Relaxed structures: F-43m TiCoSb(100) on Im-3 IrAs3(100)

4 cells of TiCoSb(100) on 1 of IrAs3(100), with [01-1] along [001]; the film is strained by +2.8% and +2.8% in the plane and −1.2% along its normal. The learned potential PET-MAD placed the film on the substrate, for up to three pairs of terminations. DFT then relaxed up to 6 Å on each side of the interface, with the rest of the substrate held and the rest of the film rigid, and the same atoms of each slab alone.

The interface (72 As, 32 Co, 24 Ir, 32 Sb and 32 Ti atoms), relaxed in r2SCAN+rVV10:
192
Lattice="8.4924 0 0 0 8.4924 0 0 0 61.44" pbc="T T F"
As 1.118 2.925 6.514
As 7.367 2.917 6.511
As 3.045 8.484 7.867
As 5.441 8.483 7.86
As 4.245 5.404 8.164
As 4.245 3.113 8.252
Ir 2.13 2.113 8.655
Ir 6.36 2.111 8.653
Ir 2.17 6.413 8.756
Ir 6.319 6.414 8.756
As 8.49 1.237 9.466
As 1.257 4.259 9.479
As 7.232 4.261 9.479
As 8.491 7.278 9.466
As 3.011 1.284 10.784
As 5.48 1.284 10.784
As 3.004 7.226 10.79
As 5.486 7.225 10.79
As 1.282 4.242 11.968
As 7.21 4.243 11.968
As 0 1.233 12.051
As 0 7.26 12.051
Ir 2.123 2.123 12.881
Ir 6.369 2.123 12.881
Ir 2.123 6.369 12.881
Ir 6.369 6.369 12.881
As 4.246 3.013 13.711
As 4.246 5.479 13.711
As 2.953 0 13.771
As 5.539 0 13.771
As 1.233 2.953 15.004
As 7.26 2.953 15.004
As 1.233 5.539 15.004
As 7.26 5.539 15.004
As 2.953 0 16.237
As 5.539 0 16.237
As 4.246 3.013 16.297
As 4.246 5.479 16.297
Ir 2.123 2.123 17.127
Ir 6.369 2.123 17.127
Ir 2.123 6.369 17.127
Ir 6.369 6.369 17.127
As 0 1.233 17.957
As 1.293 4.246 18.017
As 7.199 4.246 18.017
As 0 7.26 17.957
As 3.013 1.293 19.25
As 5.479 1.293 19.25
As 3.013 7.199 19.25
As 5.479 7.199 19.25
As 0 1.233 20.543
As 1.293 4.246 20.483
As 7.199 4.246 20.483
As 0 7.26 20.543
Ir 2.123 2.123 21.373
Ir 6.369 2.123 21.373
Ir 2.123 6.369 21.373
Ir 6.369 6.369 21.373
As 4.246 3.013 22.204
As 4.246 5.479 22.204
As 2.953 0 22.264
As 5.539 0 22.264
As 1.233 2.953 23.497
As 7.26 2.953 23.497
As 1.233 5.539 23.497
As 7.26 5.539 23.497
As 2.953 0 24.73
As 5.539 0 24.73
As 4.246 3.013 24.79
As 4.246 5.479 24.79
Ir 2.123 2.123 25.62
Ir 6.369 2.123 25.62
Ir 2.123 6.369 25.62
Ir 6.369 6.369 25.62
As 1.265 4.244 26.414
As 0.007 1.232 26.475
As 7.189 4.246 26.497
As 8.489 7.27 26.458
As 3.021 7.203 27.744
As 3.022 1.292 27.783
As 5.499 1.282 27.761
As 5.483 7.203 27.763
As 1.303 4.19 28.843
As 7.206 4.212 28.96
As 0.009 7.261 29.035
As 0.042 1.23 29.087
Ir 6.409 2.097 29.813
Ir 2.116 6.3 29.775
Ir 2.187 2.142 29.869
Ir 6.382 6.378 29.869
As 4.22 5.48 30.649
As 4.363 3.022 30.691
As 5.643 0.009 31.015
As 2.951 8.44 31.021
As 1.206 4.546 31.401
As 7.311 5.267 31.79
Co 2.509 6.297 32.336
Co 6.177 2.239 32.368
Ti 2.299 0.015 33.615
Sb 0.076 2.064 33.581
Ti 6.287 0.178 33.661
Sb 0.26 6.442 33.731
Sb 4.135 2.135 33.766
Ti 6.416 4.015 33.776
Ti 2.211 4.221 33.799
Sb 4.5 6.332 33.785
Co 0.026 0.002 35.122
Co 0.096 4.235 35.14
Co 4.302 0.007 35.173
Co 4.28 4.229 35.229
Ti 0.035 2.108 36.548
Ti 4.31 2.112 36.631
Sb 2.17 4.229 36.635
Sb 6.435 4.241 36.613
Ti 0.047 6.355 36.594
Ti 4.28 6.362 36.629
Sb 2.158 8.488 36.568
Sb 6.428 8.475 36.584
Co 2.173 2.111 38.035
Co 6.419 2.111 38.035
Co 2.173 6.357 38.035
Co 6.419 6.357 38.035
Sb 0.05 2.111 39.478
Sb 4.296 2.111 39.478
Ti 2.173 4.234 39.478
Ti 6.419 4.234 39.478
Sb 0.05 6.357 39.478
Sb 4.296 6.357 39.478
Ti 2.173 8.481 39.478
Ti 6.419 8.481 39.478
Co 0.05 4.234 40.92
Co 4.296 4.234 40.92
Co 0.05 8.481 40.92
Co 4.296 8.481 40.92
Ti 0.05 2.111 42.363
Ti 4.296 2.111 42.363
Sb 2.173 4.234 42.363
Sb 6.419 4.234 42.363
Ti 0.05 6.357 42.363
Ti 4.296 6.357 42.363
Sb 2.173 8.481 42.363
Sb 6.419 8.481 42.363
Co 2.173 2.111 43.805
Co 6.419 2.111 43.805
Co 2.173 6.357 43.805
Co 6.419 6.357 43.805
Sb 0.05 2.111 45.248
Sb 4.296 2.111 45.248
Ti 2.173 4.234 45.248
Ti 6.419 4.234 45.248
Sb 0.05 6.357 45.248
Sb 4.296 6.357 45.248
Ti 2.173 8.481 45.248
Ti 6.419 8.481 45.248
Co 0.05 4.234 46.69
Co 4.296 4.234 46.69
Co 0.05 8.481 46.69
Co 4.296 8.481 46.69
Ti 0.05 2.111 48.133
Ti 4.296 2.111 48.133
Sb 2.173 4.234 48.133
Sb 6.419 4.234 48.133
Ti 0.05 6.357 48.133
Ti 4.296 6.357 48.133
Sb 2.173 8.481 48.133
Sb 6.419 8.481 48.133
Co 2.173 2.111 49.575
Co 6.419 2.111 49.575
Co 2.173 6.357 49.575
Co 6.419 6.357 49.575
Sb 0.051 2.109 50.977
Sb 4.291 2.11 50.978
Ti 2.173 4.234 51.05
Ti 6.42 4.235 51.049
Sb 0.045 6.356 50.978
Sb 4.297 6.355 50.977
Ti 2.174 8.481 51.049
Ti 6.419 8.48 51.05
Co 0.048 4.234 52.435
Co 4.295 4.235 52.436
Co 0.049 8.481 52.436
Co 4.295 8.48 52.435
Ti 0.253 2.115 53.764
Ti 4.091 2.115 53.766
Ti 4.499 6.361 53.764
Ti 8.337 6.362 53.766
Sb 6.415 0.182 54.004
Sb 6.417 4.043 53.999
Sb 2.169 4.428 54.004
Sb 2.171 8.289 53.999
Co 2.171 2.112 54.975
Co 6.418 6.359 54.975

The strained slab of F-43m TiCoSb(100) alone (32 Co, 32 Sb and 32 Ti atoms), relaxed in r2SCAN+rVV10:
96
Lattice="8.4924 0 0 0 8.4924 0 0 0 35.84" pbc="T T F"
Co 6.446 2.094 6.808
Co 2.2 6.34 6.808
Sb 0.271 2.126 7.726
Sb 4.129 2.126 7.726
Sb 4.517 6.372 7.726
Sb 8.375 6.372 7.726
Ti 6.446 0.199 7.942
Ti 2.2 4.446 7.942
Ti 6.446 4.057 7.951
Ti 2.199 8.303 7.952
Co 0.084 0.001 9.303
Co 4.316 0.001 9.303
Co 0.069 4.247 9.303
Co 4.33 4.247 9.303
Ti 0.063 2.126 10.675
Ti 4.336 2.126 10.675
Sb 2.2 4.24 10.745
Ti 0.09 6.373 10.675
Ti 4.309 6.373 10.675
Sb 6.446 8.486 10.745
Sb 2.2 0.012 10.751
Sb 6.446 4.258 10.751
Co 2.199 2.126 12.149
Co 6.445 2.126 12.149
Co 2.199 6.372 12.149
Co 6.445 6.372 12.149
Ti 2.199 0.003 13.592
Ti 6.445 0.003 13.592
Sb 0.076 2.126 13.592
Sb 4.322 2.126 13.592
Ti 2.199 4.249 13.592
Ti 6.445 4.249 13.592
Sb 0.076 6.372 13.592
Sb 4.322 6.372 13.592
Co 0.076 0.003 15.034
Co 4.322 0.003 15.034
Co 0.076 4.249 15.034
Co 4.322 4.249 15.034
Sb 2.199 0.003 16.477
Sb 6.445 0.003 16.477
Ti 0.076 2.126 16.477
Ti 4.322 2.126 16.477
Sb 2.199 4.249 16.477
Sb 6.445 4.249 16.477
Ti 0.076 6.372 16.477
Ti 4.322 6.372 16.477
Co 2.199 2.126 17.919
Co 6.445 2.126 17.919
Co 2.199 6.372 17.919
Co 6.445 6.372 17.919
Ti 2.199 0.003 19.362
Ti 6.445 0.003 19.362
Sb 0.076 2.126 19.362
Sb 4.322 2.126 19.362
Ti 2.199 4.249 19.362
Ti 6.445 4.249 19.362
Sb 0.076 6.372 19.362
Sb 4.322 6.372 19.362
Co 0.076 0.003 20.805
Co 4.322 0.003 20.805
Co 0.076 4.249 20.805
Co 4.322 4.249 20.805
Sb 2.199 0.003 22.247
Sb 6.445 0.003 22.247
Ti 0.076 2.126 22.247
Ti 4.322 2.126 22.247
Sb 2.199 4.249 22.247
Sb 6.445 4.249 22.247
Ti 0.076 6.372 22.247
Ti 4.322 6.372 22.247
Co 2.199 2.126 23.69
Co 6.445 2.126 23.69
Co 2.199 6.372 23.69
Co 6.445 6.372 23.69
Sb 0.077 2.123 25.091
Sb 4.317 2.124 25.092
Sb 0.071 6.371 25.092
Sb 4.323 6.37 25.091
Ti 2.201 0.004 25.163
Ti 6.445 0.002 25.164
Ti 2.199 4.249 25.164
Ti 6.447 4.25 25.163
Co 4.321 0.002 26.549
Co 0.075 4.248 26.549
Co 0.075 0.004 26.55
Co 4.321 4.25 26.55
Ti 0.279 2.129 27.878
Ti 4.117 2.13 27.88
Ti 4.525 6.375 27.878
Ti 8.364 6.376 27.88
Sb 6.441 0.197 28.118
Sb 6.443 4.058 28.113
Sb 2.195 4.443 28.118
Sb 2.197 8.304 28.113
Co 2.198 2.127 29.089
Co 6.444 6.373 29.089
